Relaxed point defects in AgMoO3 (R-3c)

Each is one defect in a periodic cell, named by the atoms that it adds and removes. Nearby atoms may have rearranged, and its site needn't be the most stable one. Unless it was free, the lattice is the bulk crystal's, which may come from another functional.

One O vacancy (Ag12Mo12O35), relaxed in r2SCAN:
59
Lattice="5.464 -6.3093 -4.5008 -2.732 7.8866 -4.5008 5.464 6.3093 4.5008" pbc="T T T"
O 4.063 3.743 -5.663
O 4.066 -0.577 -5.588
Ag 2.786 1.585 -5.62
O 1.328 4.12 -5.597
Mo 2.772 7.866 -4.502
Mo 5.409 3.275 -4.412
Ag 5.51 0.149 -3.613
O 1.438 6.849 -3.51
O 5.221 -4.718 -3.384
O 6.932 -2.576 -3.424
O 2.491 -0.004 -3.362
O 4.186 2.199 -3.445
O -0.228 4.685 -3.406
Ag 2.69 4.721 -3.375
Ag 8.168 4.742 -3.377
O 6.904 6.939 -3.426
Ag 5.473 9.453 -3.38
O 4.192 -2.151 -3.33
O 1.447 2.52 -3.317
O 6.9 2.62 -3.257
O 5.218 4.778 -3.345
O -1.277 7.272 -3.293
O 4.161 7.273 -3.316
O 2.455 9.43 -3.335
Ag 0.044 9.329 -3.141
Mo 5.479 -3.119 -2.283
Mo 8.222 1.604 -2.266
Mo -0.051 6.192 -2.339
Mo 2.746 1.56 -2.21
Mo 5.465 6.343 -2.223
Mo 2.762 11.033 -2.215
Ag 2.774 -1.568 -1.155
O 5.761 -1.58 -1.153
Ag 8.22 -1.538 -1.184
O 4.078 0.605 -1.204
O 9.529 0.609 -1.203
O 1.323 5.243 -1.219
O 6.782 5.348 -1.159
O 4.05 10.071 -1.171
O 6.808 0.97 -1.053
Ag 0.035 3.13 -1.103
O 3.032 3.128 -1.118
Ag 5.495 3.123 -1.064
O 8.483 3.17 -1.114
O 4.041 5.699 -1.079
Ag 1.763 7.882 -1.13
O 5.734 7.886 -1.125
O 1.337 0.97 -1.039
O 1.316 10.52 -1.024
Mo 2.776 4.724 -0.023
Mo 8.19 4.72 0.017
Mo 5.485 9.422 -0.032
O 6.917 3.74 1.081
O 2.452 6.333 1.08
Ag 5.471 6.305 1.123
O 4.165 8.497 1.063
O 4.195 4.14 1.173
O 5.753 4.747 3.386
Mo 5.457 6.32 4.486
